Relaxed surfaces of NaBa2La4Zn14Al6 (I4/mmm)

Miller indices refer to the conventional cell with roughly a = 4.3 Å, c = 64.8 Å. A slab's termination, or an adsorbate's site, needn't be the most stable one. Unless it was free, the lattice is the bulk crystal's, which may come from another functional.

A (114) slab (24 Al, 8 Ba, 16 La, 4 Na and 56 Zn atoms), relaxed in r2SCAN+rVV10 with the first 37 atoms held:
108
Lattice="6.0377 0 0 3.0188 33.2626 0 0 0 27.4044" pbc="T T F"
Zn 6.038 2.58 11.648
Zn 6.038 18.877 11.587
Zn 3.019 5.2 12.132
Zn 3.019 21.788 12.124
La 6.038 22.974 12.343
La 6.038 6.453 12.363
Al 1.509 14.713 12.353
Al 4.528 14.713 12.353
Zn 3.019 7.638 12.582
Zn 3.019 24.227 12.574
Zn 6.038 10.55 13.119
Zn 6.038 26.847 13.058
La 3.019 11.768 13.344
Al 4.528 20.054 13.339
Al 7.547 20.054 13.339
Ba 3.019 28.317 13.329
Zn 1.509 3.613 13.374
Zn 4.528 3.613 13.374
Zn 6.038 12.975 13.567
Na 6.038 31.071 13.837
Zn 3.019 15.904 14.108
Ba 6.038 0.562 14.346
Al 1.509 8.825 14.336
Al 4.528 8.825 14.336
La 6.038 17.11 14.33
Zn 4.528 25.266 14.301
Zn 7.547 25.266 14.301
Zn 3.019 2.032 14.617
Zn 3.019 18.329 14.555
Zn 6.038 4.652 15.101
Zn 6.038 21.24 15.093
La 3.019 5.905 15.332
Al 1.509 14.165 15.322
Al 4.528 14.165 15.322
La 3.019 22.426 15.312
Zn 6.038 23.679 15.543
Zn 6.038 7.091 15.551
Na 6.038 32.647 7.701
Ba 6.038 2.296 8.142
Zn 3.019 17.025 8.379
La 6.038 18.25 8.497
Al 1.589 9.803 8.625
Al 4.449 9.803 8.625
Zn 3.019 19.465 8.636
Zn 4.346 26.134 8.625
Zn 7.729 26.134 8.625
Zn 3.019 3.551 8.684
Zn 6.038 5.612 9.131
Zn 6.038 22.096 9.203
La 3.019 23.234 9.261
La 3.019 6.884 9.38
Al 4.659 15.335 9.423
Al 7.416 15.335 9.423
Zn 6.038 8.043 9.535
Zn 6.038 24.539 9.473
Ba 6.038 28.871 10.09
Zn 3.019 11.239 10.185
Zn 3.019 27.562 10.154
La 6.038 12.35 10.321
Na 3.019 31.658 10.304
Al 4.487 20.527 10.44
Al 7.589 20.527 10.44
Zn 1.479 4.172 10.499
Zn 4.558 4.172 10.499
Zn 3.019 13.654 10.503
Ba 3.019 1.095 11.283
Al 1.515 9.359 11.348
Al 4.522 9.359 11.348
Zn 6.038 16.49 11.261
Zn 4.552 25.76 11.282
Zn 7.523 25.76 11.282
La 3.019 17.657 11.462
Zn 3.019 9.992 16.036
Zn 3.019 26.492 16.043
La 6.038 11.219 16.209
Al 4.533 19.522 16.327
Al 7.542 19.522 16.327
Zn 1.539 3.125 16.392
Zn 4.499 3.125 16.392
Zn 3.019 12.378 16.407
Ba 6.038 27.828 16.386
Na 3.019 30.524 16.918
Zn 4.456 24.774 17.102
Zn 7.619 24.774 17.102
Al 1.475 8.356 17.223
Al 4.562 8.356 17.223
Zn 6.038 15.23 17.168
La 3.019 16.535 17.358
Zn 6.038 1.347 17.518
Zn 6.038 17.645 17.492
Ba 3.019 0.044 17.611
Zn 3.019 20.854 18.144
Zn 3.019 4.342 18.206
Al 1.642 13.543 18.242
Al 4.396 13.543 18.242
La 6.038 22.01 18.273
La 6.038 5.659 18.417
Zn 3.019 6.788 18.474
Zn 3.019 23.303 18.511
Zn 6.038 25.289 18.917
Zn 6.038 9.412 19.024
Al 4.618 19.098 19.048
Al 7.458 19.098 19.048
Zn 1.317 2.769 19.068
Zn 4.721 2.769 19.068
La 3.019 10.624 19.16
Zn 6.038 11.853 19.286
Ba 3.019 26.578 19.518

A (1 1 10) slab (24 Al, 8 Ba, 16 La, 4 Na and 56 Zn atoms), relaxed in r2SCAN+rVV10 with the first 40 atoms held:
108
Lattice="6.0377 0 0 0 36.0247 0 0 0 26.451" pbc="T T F"
Al 1.509 11.559 11.389
Al 4.528 11.559 11.389
Zn 3.019 1.14 11.568
La 0 8.462 11.622
Zn 3.019 15.792 11.68
Al 1.509 5.364 11.855
Al 4.528 5.364 11.855
Na 3.019 23.376 11.855
Zn 3.019 30.96 12.03
La 0 2.265 12.087
Zn 3.019 9.587 12.142
Al 1.509 35.193 12.321
Al 4.528 35.193 12.321
Zn 3.019 3.379 12.601
La 0 32.117 12.564
Zn 0 18.211 12.796
Zn 1.509 29.115 12.841
Zn 4.528 29.115 12.841
Ba 0 25.919 13.028
Zn 3.019 33.212 13.069
Zn 0 12.276 13.382
Ba 3.019 19.568 13.423
Zn 1.509 16.372 13.61
Zn 4.528 16.372 13.61
Zn 3.019 27.276 13.655
Zn 0 6.084 13.85
La 3.019 13.37 13.887
Al 1.509 10.294 14.13
Al 4.528 10.294 14.13
Zn 0 35.9 14.309
La 3.019 7.197 14.364
Zn 0 14.527 14.421
Al 1.509 4.099 14.596
Al 4.528 4.099 14.596
Na 0 22.111 14.596
La 3.019 1 14.829
Zn 0 29.695 14.771
Zn 0 8.322 14.883
Al 1.509 33.928 15.062
Al 4.528 33.928 15.062
Ba 3.019 21.719 7.673
Zn 0 14.513 8.064
Zn 1.287 18.872 8.303
Zn 4.751 18.872 8.303
La 3.019 15.828 8.388
Zn 3.019 30.688 8.503
Zn 0 8.447 8.594
Al 1.67 12.724 8.723
Al 4.368 12.724 8.723
Zn 0 16.809 8.832
La 3.019 9.642 8.92
Zn 0 2.318 9.034
Na 0 24.653 9.106
Al 1.661 6.577 9.185
Al 4.376 6.577 9.185
Zn 0 10.847 9.295
La 3.019 3.494 9.354
Zn 0 32.241 9.364
Al 1.64 0.425 9.552
Al 4.398 0.425 9.552
Zn 0 4.687 9.764
La 3.019 33.493 9.873
Zn 3.019 19.458 9.997
Ba 3.019 27.282 10.091
Zn 1.335 30.321 10.241
Zn 4.703 30.321 10.241
Zn 0 34.582 10.208
Zn 3.019 13.555 10.755
Zn 1.467 17.574 10.816
Zn 4.571 17.574 10.816
Ba 0 20.91 10.764
Zn 0 28.344 10.909
Zn 3.019 7.348 11.243
La 0 14.623 11.209
Zn 0 2.115 15.208
La 3.019 30.864 15.242
Zn 3.019 17.143 15.542
Zn 1.552 27.913 15.635
Zn 4.486 27.913 15.635
Ba 3.019 24.577 15.687
Zn 0 31.932 15.696
Zn 3.019 10.905 16.243
Zn 1.684 15.166 16.21
Zn 4.354 15.166 16.21
Ba 0 18.205 16.36
Zn 0 26.029 16.454
La 0 11.994 16.578
Zn 3.019 4.776 16.687
Al 1.379 9.038 16.899
Al 4.658 9.038 16.899
La 0 5.968 17.097
Zn 3.019 13.246 17.087
Zn 3.019 34.641 17.156
Al 1.357 2.885 17.266
Al 4.68 2.885 17.266
Na 3.019 20.834 17.345
Zn 3.019 7.145 17.417
La 0 35.845 17.531
Zn 3.019 28.678 17.619
Al 1.349 32.763 17.728
Al 4.688 32.763 17.728
Zn 3.019 1.015 17.857
Zn 0 14.799 17.948
Zn 1.732 26.615 18.148
Zn 4.305 26.615 18.148
La 0 29.659 18.063
Zn 3.019 30.974 18.387
Ba 0 23.768 18.778
